Relaxed surfaces of HfTiC (C2/m)

Miller indices refer to the conventional cell with roughly a = 10.2 Å, b = 3.1 Å, c = 5.5 Å, beta = 97.6°. A slab's termination, or an adsorbate's site, needn't be the most stable one. Unless it was free, the lattice is the bulk crystal's, which may come from another functional.

A (100) slab (6 C, 6 Hf and 6 Ti atoms), relaxed in PBEsol:
18
Lattice="3.1563 0 0 0 5.483 0 0 0 27.5949" pbc="T T F"
Hf 0 1.783 7.474
Ti 1.578 4.567 7.688
C 1.578 2.709 8.699
C 0 5.472 8.756
Ti 1.578 0.896 9.88
Hf 0 3.626 9.997
Hf 1.578 2.565 12.555
Ti 0 5.329 12.675
C 1.578 0.749 13.797
C 0 3.49 13.797
Ti 0 1.652 14.92
Hf 1.578 4.415 15.04
Hf 0 3.354 17.598
Ti 1.578 0.602 17.715
C 0 1.508 18.839
C 1.578 4.271 18.896
Ti 1.578 2.413 19.907
Hf 0 5.197 20.121
